Relaxed structures: Fm-3m Pt(111) on P42/mnm TiO2(101)

4 cells of Pt(111) on 1 of TiO2(101), with [1-21] along [010]; the film is strained by −1.9% and −4.8% in the plane and +4.6% along its normal. The learned potential PET-MAD placed the film on the substrate, for up to three pairs of terminations. DFT then relaxed up to 6 Å on each side of the interface, with the rest of the substrate held and the rest of the film rigid, and the same atoms of each slab alone.

The interface (O32Pt24Ti16), relaxed in r2SCAN+rVV10:
72
Lattice="4.5875 0 0 0 5.4581 0 0 0 46.08" pbc="T T F"
O 0.961 1.795 6.647
O 1.33 4.523 6.648
Ti 0.228 0.342 7.452
Ti 2.066 3.07 7.452
O 3.197 1.435 8.091
O 3.683 4.165 8.093
O 0.923 0.213 9.124
O 1.37 2.943 9.125
Ti 2.401 1.361 9.804
Ti 4.48 4.089 9.802
O 3.674 2.569 10.593
O 3.206 5.298 10.593
O 1.404 1.347 11.562
O 0.891 4.076 11.563
Ti 0 2.554 12.33
Ti 2.294 5.283 12.33
O 3.689 0.998 13.086
O 3.192 3.727 13.086
O 0.898 2.507 14.059
O 1.396 5.237 14.059
Ti 0 0.952 14.816
Ti 2.294 3.681 14.816
O 3.192 2.125 15.572
O 3.689 4.854 15.572
O 0.898 0.905 16.545
O 1.396 3.634 16.545
Ti 2.294 2.078 17.301
Ti 0 4.807 17.301
O 3.192 0.522 18.058
O 3.689 3.251 18.058
O 1.396 2.032 19.031
O 0.898 4.761 19.031
Ti 2.294 0.476 19.787
Ti 0 3.205 19.787
O 3.687 1.655 20.543
O 3.189 4.384 20.544
O 1.389 0.432 21.513
O 0.896 3.16 21.513
Ti 0.008 1.604 22.272
Ti 2.28 4.345 22.271
O 3.685 0.049 23.022
O 3.185 2.777 23.019
O 0.913 1.567 23.978
O 1.367 4.296 23.98
Ti 2.299 2.634 24.706
Ti 4.583 5.362 24.733
O 3.315 1.257 25.391
O 3.55 3.984 25.394
Pt 1.137 2.696 27.307
Pt 1.095 5.426 27.294
Pt 3.4 1.324 27.457
Pt 3.413 4.056 27.465
Pt 4.567 0.638 29.807
Pt 2.275 1.975 29.814
Pt 4.57 3.368 29.827
Pt 2.275 4.7 29.808
Pt 3.428 1.312 32.224
Pt 1.131 2.681 32.195
Pt 3.425 4.043 32.239
Pt 1.133 5.409 32.185
Pt 0.025 0.757 34.609
Pt 2.319 2.122 34.609
Pt 0.025 3.487 34.609
Pt 2.319 4.851 34.609
Pt 1.426 0.748 36.977
Pt 3.72 2.112 36.977
Pt 1.426 3.477 36.977
Pt 3.72 4.841 36.977
Pt 2.807 0.742 39.395
Pt 0.513 2.106 39.395
Pt 2.807 3.471 39.395
Pt 0.513 4.835 39.395

The strained slab of Fm-3m Pt(111) alone (Pt24), relaxed in r2SCAN+rVV10:
24
Lattice="4.5875 0 0 0 5.4581 0 0 0 25.6" pbc="T T F"
Pt 3.186 0.993 6.861
Pt 0.892 2.357 6.861
Pt 3.186 3.722 6.861
Pt 0.892 5.086 6.861
Pt 4.491 0.538 9.253
Pt 2.197 1.903 9.253
Pt 4.491 3.267 9.253
Pt 2.197 4.632 9.253
Pt 3.409 1.295 11.627
Pt 1.116 2.659 11.627
Pt 3.409 4.024 11.627
Pt 1.116 5.388 11.627
Pt 0.034 0.768 14.014
Pt 2.328 2.133 14.014
Pt 0.034 3.497 14.014
Pt 2.328 4.862 14.014
Pt 1.435 0.759 16.381
Pt 3.728 2.123 16.381
Pt 1.435 3.488 16.381
Pt 3.728 4.852 16.381
Pt 2.815 0.753 18.8
Pt 0.521 2.117 18.8
Pt 2.815 3.482 18.8
Pt 0.521 4.846 18.8
